Relaxed structures from a DFT study of the aqueous cleavage of the Al-O bond of Al(OH)2(H2O)-OAl(OH)2(H2O) (a cluster model of Al2O3) by oxalic acid; 3 further explicit waters

They can include metastable forms and fragments. Learned potentials proposed many of the starting structures.

The reactants' complex (2 Al, 2 C, 16 H and 14 O atoms, singlet), relaxed in B3LYP-D4 in a continuum of water:
34
pbc="F F F"
O -1.135 1.344 -1.29
Al -1.637 0.562 0.272
O -1.047 1.487 1.623
O -3.354 0.326 0.318
O -0.808 -1.041 0.282
Al 0.883 -1.644 0.274
O 1.757 -0.603 1.489
O 1.63 -1.246 -1.269
O 0.972 -3.327 0.642
O 2.362 1.748 0.477
C 2.009 2.061 -0.659
O 1.972 1.26 -1.687
C 1.48 3.475 -0.965
O 0.255 3.506 -1.288
O 2.257 4.435 -0.839
O -0.363 -0.439 -3.024
O 0.384 0.247 3.468
O -2.516 -3.023 0.23
H -0.572 2.201 -1.301
H -1.418 2.361 1.804
H -3.803 0.003 -0.476
H -0.827 0.723 -2.03
H 2.111 0.252 1.106
H 0.386 -0.826 -2.511
H 0.644 -3.649 1.491
H 2.013 0.263 -1.454
H -0.242 0.748 2.87
H 1.245 -0.337 2.34
H 0.033 -0.094 -3.838
H -1.472 -1.803 0.276
H -0.154 -0.431 3.906
H 2.324 -1.828 -1.612
H -3.264 -2.867 0.829
H -2.105 -3.842 0.55

The products' complex (2 Al, 2 C, 16 H and 14 O atoms, singlet), relaxed in B3LYP-D4 in a continuum of water:
34
pbc="F F F"
O 0.301 -0.962 -2.684
Al -1.241 -0.111 -2.572
O -2.156 -0.072 -4.063
O -2.287 -0.877 -1.34
O -0.882 1.491 -1.884
Al -0.161 0.285 1.633
O 0.385 -1.364 1.063
O -1.914 -0.009 1.03
O 0.21 1.549 0.376
O 2.391 1.186 4.449
C 1.446 0.935 3.712
O 1.506 0.574 2.476
C -0.03 1.029 4.21
O -0.875 0.722 3.27
O -0.317 1.353 5.351
O 2.803 1.669 -0.263
O 2.149 -1.064 -0.759
O -1.288 -3.026 -0.053
H 0.315 -1.794 -3.177
H -1.702 0.199 -4.872
H -3.229 -0.954 -1.55
H 3.069 2.244 -0.998
H 1.162 -1.3 0.386
H -2.63 0.576 1.322
H 1.176 1.699 0.184
H -0.276 1.537 -0.552
H -0.422 2.126 -2.451
H -0.269 -2.032 0.673
H 3.424 1.866 0.456
H -0.819 -3.641 -0.638
H 2.481 -0.15 -0.634
H -2.112 -0.325 0.07
H -1.705 -2.352 -0.651
H 1.499 -1.004 -1.517

An intermediate (2 Al, 2 C, 16 H and 14 O atoms, singlet), relaxed in B3LYP-D4 in a continuum of water:
34
pbc="F F F"
O 0.279 -2.06 -2.723
Al -0.641 -0.721 -2.058
O -0.892 0.669 -3.099
O -2.144 -1.354 -1.373
O 0.215 -0.015 -0.641
Al -0.17 0.136 1.169
O -2.001 -0.423 0.982
O -0.676 1.988 0.877
O 0.29 -1.723 1.456
O 2.936 1.265 3.294
C 1.862 0.914 2.818
O 1.625 0.656 1.576
C 0.591 0.734 3.709
O -0.441 0.372 3.026
O 0.629 0.93 4.919
O -1.636 2.667 -1.454
O 1.303 -3.155 -0.478
O 2.663 1.09 -0.934
H 0.96 -1.873 -3.385
H -1.401 0.561 -3.914
H -2.312 -2.305 -1.435
H -1.26 3.501 -1.773
H -2.675 0.258 1.13
H -1.05 2.262 -0.024
H -0.331 -2.273 1.957
H 0.652 -2.287 0.696
H 1.08 0.411 -0.877
H -2.192 -0.849 0.067
H -1.373 1.979 -2.126
H 2.665 2.021 -1.205
H 0.96 -2.829 -1.355
H -1.194 2.436 1.563
H 2.626 1.108 0.045
H 1.054 -4.091 -0.431

An intermediate (2 Al, 2 C, 16 H and 14 O atoms, singlet), relaxed in B3LYP-D4 in a continuum of water:
34
pbc="F F F"
O -2.526 -2.731 0.027
Al -1.345 -2.149 1.18
O 0.275 -2.821 0.995
O -1.787 -2.064 2.876
O -1.149 -0.439 0.617
Al 0.23 0.627 -0.034
O 1.378 -0.771 -0.079
O 0.076 1.604 1.534
O -0.78 0.908 -1.538
O 2.657 2.595 -2.337
C 2.587 1.943 -1.291
O 1.507 1.804 -0.608
C 3.875 1.261 -0.731
O 3.736 0.11 -0.217
O 4.939 1.895 -0.844
O -2.477 -1.017 -2.137
O -0.968 0.463 3.595
O 0.151 2.368 -3.49
H -2.758 -3.667 -0.033
H 0.695 -3.219 1.769
H -2.708 -2.212 3.132
H -2.505 -1.686 -1.404
H 2.377 -0.52 -0.108
H -0.32 1.17 2.376
H -1.438 0.195 -1.82
H 1.044 2.592 -3.132
H -0.357 0.374 4.343
H 1.137 -1.65 0.364
H -2.231 -1.516 -2.931
H -1.987 0.049 0.654
H -1.271 -0.462 3.386
H 0.72 2.288 1.778
H -0.461 1.463 -2.321
H -0.313 3.216 -3.573

A reactant or product on its own (2 C, 8 H and 7 O atoms, singlet), relaxed in B3LYP-D4 in a continuum of water:
17
pbc="F F F"
O -1.812 -2.686 -0.813
O 0.654 -3.408 -1.654
O 0.362 4.243 1.918
O -0.353 1.933 0.975
C 0.647 1.23 0.509
O 1.814 1.57 0.486
C 0.231 -0.156 -0.052
O 1.088 -0.88 -0.535
O -1.038 -0.415 0.057
H -0.044 2.841 1.327
H -0.995 -3.106 -1.188
H 1.095 -4.091 -1.125
H 0.929 -2.554 -1.254
H -2.425 -2.586 -1.559
H 1.295 4.433 1.725
H -0.13 4.973 1.506
H -1.317 -1.341 -0.321

A reactant or product on its own (1 Al, 2 C, 5 H and 7 O atoms, singlet), relaxed in B3LYP-D4 in a continuum of water:
15
pbc="F F F"
O -0.612 1.184 3.192
C -0.386 0.54 2.073
O -0.427 -0.676 2.014
C -0.07 1.479 0.865
O -0.084 2.682 1.095
O 0.181 0.932 -0.259
Al 0.327 -0.427 -1.402
O 1.966 -0.375 -1.941
O 0.035 -1.857 -0.262
O -0.978 -0.515 -2.529
H -0.19 -1.553 0.669
H 2.239 -0.949 -2.669
H -0.553 -2.591 -0.512
H -0.533 2.15 3.025
H -0.919 -0.023 -3.358
